Relaxed crystal structures

Mg5VN5 (Pbcm), relaxed in r2SCAN:
{"group": "Pbcm", "cell": {"a": 5.472, "b": 15.012, "c": 6.108}, "sites": [["Mg", "4c", 0.0169, 0.25, 0], ["Mg", "4d", 0.1674, 0.0823, 0.25], ["Mg", "4d", 0.516, 0.7373, 0.25], ["Mg", "8e", 0.3276, 0.585, 0.0062], ["V", "4d", 0.2421, 0.4082, 0.25], ["N", "4d", -0.0737, 0.441, 0.25], ["N", "4d", 0.1626, 0.6794, 0.25], ["N", "4d", 0.4443, 0.4991, 0.25], ["N", "8e", 0.3299, 0.1583, 0.5135]]}

Na5VO5 (Pbcm), relaxed in r2SCAN:
{"group": "Pbcm", "cell": {"a": 5.742, "b": 15.951, "c": 6.564}, "sites": [["Na", "4c", 0.0209, 0.25, 0], ["Na", "4d", 0.1754, 0.0839, 0.25], ["Na", "4d", 0.5061, 0.2307, 0.25], ["Na", "8e", 0.2805, 0.5814, 0.0145], ["V", "4d", 0.2877, 0.4071, 0.25], ["O", "4d", -0.0089, 0.9461, 0.25], ["O", "4d", 0.1404, 0.6726, 0.25], ["O", "4d", 0.4812, 0.4887, 0.25], ["O", "8e", 0.3448, 0.1532, 0.5391]]}

K5NbO5 (Pbcm), relaxed in r2SCAN:
{"group": "Pbcm", "cell": {"a": 6.534, "b": 18.213, "c": 7.499}, "sites": [["K", "4c", 0.0307, 0.25, 0], ["K", "4d", 0.1811, 0.0817, 0.25], ["K", "4d", 0.5029, 0.2272, 0.25], ["K", "8e", 0.2665, 0.5779, 0.0136], ["Nb", "4d", 0.2952, 0.408, 0.25], ["O", "4d", -0.033, 0.9481, 0.25], ["O", "4d", 0.1397, 0.6718, 0.25], ["O", "4d", 0.481, 0.4845, 0.25], ["O", "8e", 0.347, 0.1492, 0.5495]]}
